Relaxed surfaces of Y8La4Ni8Cu4Si20SeS3 (Fmm2)

Miller indices refer to the conventional cell with roughly a = 8.1 Å, b = 8.0 Å, c = 51.5 Å. A slab's termination, or an adsorbate's site, needn't be the most stable one. Unless it was free, the lattice is the bulk crystal's, which may come from another functional.

A (113) slab (8 Cu, 8 La, 16 Ni, 6 S, 2 Se, 40 Si and 16 Y atoms), relaxed in r2SCAN with the first 38 atoms held:
96
Lattice="5.676 0 0 -2.7648 27.0704 0 0 0 26.158" pbc="T T F"
Ni 4.294 0.262 11.246
S 0.073 13.779 11.24
Y 0.098 22.541 11.153
Si 1.475 9.942 11.469
Si 4.323 9.947 11.47
Si 2.936 23.499 11.471
Si 0.049 6.244 11.733
Si -1.325 19.802 11.732
Si 1.496 19.809 11.734
Se 2.911 15.873 11.934
Ni 1.456 2.414 11.959
Y 2.887 7.212 12.054
La 0.073 16.792 12.238
Y 4.294 3.538 12.332
Ni 0.049 8.395 12.446
Si 1.456 4.549 12.667
Cu 2.911 18.196 12.704
Si 0.024 0.89 12.949
Si 2.862 0.894 12.95
Cu 2.887 10.695 13.208
Si -1.334 24.305 13.233
Ni 0.073 20.453 13.451
Y 1.504 25.316 13.567
La 0.049 12.126 13.682
Y 2.911 21.639 13.844
S 2.887 12.887 13.934
Ni -1.334 26.44 13.94
Si 1.451 9.057 14.155
Si 4.298 9.052 14.154
Si 0.073 22.607 14.165
Si 2.862 5.358 14.429
Si -1.35 18.911 14.444
Si 1.472 18.905 14.442
Ni 4.269 1.521 14.653
Y 0.024 6.32 14.748
S 0.049 15.069 14.657
La 2.887 15.9 14.932
Y 1.431 2.645 15.025
Si -1.312 26.025 7.893
Cu 2.914 12.247 8.08
Y 4.335 0.009 8.329
S 2.91 14.515 8.284
La 0.071 13.952 8.445
Ni 0.124 22.098 8.493
Ni 1.504 1.046 8.626
Y 3.006 23.354 8.586
Si 0.15 24.338 8.662
Si 1.302 10.749 8.815
Si 4.517 10.754 8.811
Si 2.855 7.062 9.123
Si -1.536 20.65 9.124
Si 1.754 20.651 9.113
S 0.086 16.863 9.182
Ni 4.328 3.224 9.37
Y 0.093 8.09 9.43
La 2.928 17.628 9.466
Y 1.523 4.404 9.692
Ni 2.917 9.273 9.706
Si 4.368 5.419 9.834
Cu 0.101 19.11 9.79
Si 0.109 1.766 10.233
Si 2.864 1.774 10.244
Si 1.516 25.181 10.56
Cu 0.069 11.605 10.662
Y -1.284 26.178 10.935
La 2.907 12.93 10.996
Ni 2.929 21.377 10.972
Ni 2.869 7.481 14.915
Cu 0.048 17.237 15.234
Si 4.291 3.694 15.328
Si 0.007 0.015 15.686
Si 2.81 0.024 15.684
Si 1.477 23.358 15.932
Cu 0.021 9.766 16.084
Ni 2.882 19.567 16.2
Y -1.393 24.464 16.332
La 2.87 11.272 16.388
Y 0.038 20.751 16.466
Ni 1.463 25.479 16.521
Si 1.671 8.248 16.749
S 0.036 12.011 16.684
Si 4.039 8.242 16.752
Si 2.927 21.758 16.796
Si -1.178 18.092 17.08
Si 1.281 18.082 17.072
Si -0.047 4.598 17.24
Y 2.799 5.554 17.312
Ni 1.389 0.801 17.415
Ni 0.009 6.845 17.402
La 0.05 14.957 17.48
Y 4.219 1.931 17.652
Se 2.888 14.225 17.847
Cu 2.889 16.632 17.856
Si 1.474 2.992 17.987
Si 0.204 26.388 18.168
Si 2.726 26.394 18.166

A (112) slab (16 Cu, 16 La, 32 Ni, 12 S, 4 Se, 80 Si and 32 Y atoms), relaxed in r2SCAN with the first 76 atoms held:
192
Lattice="5.676 0 0 0.0976 52.6322 0 0 0 28.2261" pbc="T T F"
Si 1.481 23.318 11.993
Si 1.528 49.634 11.994
Cu 0.049 17.141 12.082
Cu 0.098 43.504 12.093
Y 4.318 24.358 12.224
Y 4.366 50.674 12.223
Si 2.862 5.205 12.352
Si 2.911 31.515 12.351
Ni 1.48 25.514 12.479
Ni 1.529 51.83 12.479
Y 0.024 6.195 12.571
Ni 2.887 19.509 12.605
Y 0.073 32.511 12.571
Ni 2.936 45.825 12.605
Ni 2.862 7.423 12.842
Ni 2.911 33.728 12.84
Y 0.049 20.739 12.877
Y 0.098 47.046 12.875
Ni 4.269 1.412 12.968
Ni 4.318 27.728 12.968
Si 2.887 21.724 13.095
Si 2.936 48.041 13.095
Y 1.431 2.568 13.223
Y 1.48 28.884 13.223
Cu 0.024 9.777 13.362
Cu 0.073 36.093 13.362
Si 4.269 3.609 13.452
Si 4.319 29.925 13.454
La 2.862 11.144 13.664
Si 1.447 18.08 13.735
Si 4.302 18.074 13.733
La 2.911 37.566 13.687
Si 4.334 44.387 13.749
Si 1.513 44.393 13.751
S 0.024 12.032 13.86
S 0.073 38.348 13.86
Si 0 0.002 14.109
Si 2.838 -0.003 14.108
Si 0.049 26.317 14.109
Si 2.887 26.313 14.108
Se 2.862 14.186 14.336
S 2.911 40.593 14.356
Si 1.426 8.238 14.48
Si 4.274 8.243 14.481
La 5.7 15.131 14.545
Si 1.485 34.556 14.471
Si 4.313 34.562 14.472
La 5.749 41.447 14.545
Si 4.293 22.706 14.765
Si 4.343 49.022 14.764
Cu 2.862 16.576 14.864
Cu 2.911 42.845 14.854
Y 1.455 23.746 14.994
Y 1.505 50.062 14.995
Si 5.676 4.587 15.122
Si 5.725 30.909 15.123
Ni 4.343 51.219 15.25
Y 2.838 5.583 15.342
Ni 4.293 24.902 15.25
Y 2.887 31.899 15.342
Ni 5.7 18.897 15.377
Ni 5.749 45.213 15.377
Ni 5.676 6.8 15.611
Y 2.862 20.117 15.646
Ni 5.725 33.127 15.613
Y 2.911 46.443 15.648
Ni 1.407 0.8 15.739
Ni 1.455 27.116 15.739
Si 5.7 21.112 15.866
Si 5.749 47.428 15.866
Y 4.245 1.956 15.994
Y 4.294 28.272 15.994
Cu 2.838 9.165 16.133
Cu 2.887 35.481 16.133
Si 1.407 2.996 16.225
Si 1.455 29.313 16.223
S 0.092 39.296 8.011
Cu 0.099 37.038 8.102
La 2.93 38.753 8.258
Si 1.708 45.561 8.448
Si 4.21 45.547 8.451
Si 2.732 1.103 8.75
S 2.943 41.657 8.695
Si 0.215 1.091 8.754
La 0.108 42.729 8.819
Si 1.711 35.662 9
Si 4.156 35.656 9.003
Si 4.326 23.899 9.247
Cu 2.945 43.785 9.332
Si 4.348 50.15 9.281
Y 1.586 51.193 9.525
Si 0.017 5.796 9.575
Y 1.524 24.983 9.583
Si 5.707 32.019 9.658
Ni 4.414 52.362 9.661
Ni 4.364 26.061 9.776
Y 2.953 33.081 9.868
Ni 0.134 46.424 9.852
Y 2.888 6.888 9.98
Ni 0.106 34.266 9.994
Ni 0.094 20.068 10.226
Y 2.968 21.273 10.206
Si 0.103 22.301 10.202
Y 2.998 47.663 10.171
Ni 1.472 2.137 10.312
Ni 0.073 7.89 10.269
Ni 1.51 28.254 10.292
Si 0.141 48.643 10.268
Y 4.332 3.16 10.399
Y 4.383 29.467 10.504
Cu 2.882 10.392 10.645
Si 1.551 30.483 10.557
Si 1.459 4.306 10.661
S 2.873 12.617 10.798
Cu 2.933 36.704 10.763
Si 1.646 18.577 10.947
La 0.091 38.095 10.915
Si 1.582 44.961 10.941
Si 4.315 44.971 10.937
La 0.035 11.991 11.039
Si 4.169 18.591 10.961
S 2.929 38.956 11.07
Si 0.025 0.618 11.311
Si 2.882 0.61 11.307
Si 0.051 26.917 11.327
Si 2.966 26.918 11.316
Se 0.093 41.133 11.44
S 0.042 14.876 11.542
Si 1.471 8.91 11.697
Si 4.297 8.895 11.667
La 2.885 15.716 11.667
Si 4.406 35.139 11.678
Si 1.448 35.15 11.687
La 2.93 41.964 11.725
La 5.683 10.723 16.493
Si 1.483 17.463 16.543
La 5.729 36.938 16.493
Si 1.468 43.734 16.523
Si 4.314 43.75 16.546
Si 4.209 17.473 16.553
S 2.894 37.767 16.643
S 2.844 11.418 16.76
Si 2.87 25.722 16.919
Si 5.672 25.727 16.916
Si 2.923 52.008 16.875
Si 5.704 52.013 16.894
S 5.683 13.648 17.147
La 2.901 40.695 17.199
Si 1.375 7.649 17.264
Si 4.278 7.642 17.268
La 2.845 14.446 17.324
Si 1.273 34.08 17.256
Si 4.47 34.077 17.251
Cu 5.676 15.894 17.452
Si 1.43 22.048 17.543
Cu 5.731 42.295 17.606
Se 5.738 39.946 17.686
Si 1.441 48.429 17.668
Y 4.271 49.452 17.711
Y 4.235 23.184 17.83
Ni 1.417 24.217 17.913
Ni 2.862 44.763 17.947
Ni 1.471 50.661 17.923
Si 2.807 3.92 17.969
Si 2.808 30.409 17.996
Y 5.653 31.405 18.007
Ni 2.859 32.645 17.986
Y 5.603 4.923 18.063
Ni 2.831 18.335 18.232
Y 5.716 45.781 18.249
Y 5.668 19.516 18.345
Ni 4.186 0.185 18.438
Ni 2.803 6.149 18.357
Y 1.362 1.279 18.633
Si 2.886 20.568 18.583
Ni 4.253 26.662 18.557
Si 2.958 46.881 18.604
Y 1.402 27.803 18.698
Cu 5.67 8.828 18.847
Si 4.328 28.895 18.908
Si 4.223 2.331 18.992
Si 1.232 16.92 19.203
Si 4.452 16.932 19.209
La 2.831 9.952 19.35
S 5.672 10.964 19.472
Si 0.15 25.264 19.467
Si 2.686 25.271 19.467
Si 1.233 7.06 19.742
Si 4.4 7.075 19.74
La 5.683 13.892 19.974
Cu 2.843 15.566 20.131
Se 2.845 13.184 20.434
